Relaxed crystal structures

NaAlCr4Te8 (F-43m), relaxed in r2SCAN:
{"group": "F-43m", "cell": {"a": 11.65}, "sites": [["Na", "4a", 0, 0, 0], ["Al", "4c", 0.25, 0.25, 0.25], ["Cr", "16e", 0.6285, 0.6285, 0.6285], ["Te", "16e", 0.3836, 0.3836, 0.3836], ["Te", "16e", 0.859, 0.859, 0.859]]}

CuAlCr4Te8 (F-43m), relaxed in r2SCAN:
{"group": "F-43m", "cell": {"a": 11.365}, "sites": [["Cu", "4a", 0, 0, 0], ["Al", "4c", 0.25, 0.25, 0.25], ["Cr", "16e", 0.6286, 0.6286, 0.6286], ["Te", "16e", 0.3839, 0.3839, 0.3839], ["Te", "16e", 0.8676, 0.8676, 0.8676]]}

AgAlCr4Te8 (F-43m), relaxed in PBEsol:
{"group": "F-43m", "cell": {"a": 11.312}, "sites": [["Ag", "4a", 0, 0, 0], ["Al", "4c", 0.25, 0.25, 0.25], ["Cr", "16e", 0.6274, 0.6274, 0.6274], ["Te", "16e", 0.3852, 0.3852, 0.3852], ["Te", "16e", 0.8624, 0.8624, 0.8624]]}

NiAlCr4Te8 (F-43m), relaxed in r2SCAN:
{"group": "F-43m", "cell": {"a": 11.301}, "sites": [["Ni", "4a", 0, 0, 0], ["Al", "4c", 0.25, 0.25, 0.25], ["Cr", "16e", 0.629, 0.629, 0.629], ["Te", "16e", 0.3842, 0.3842, 0.3842], ["Te", "16e", 0.8707, 0.8707, 0.8707]]}
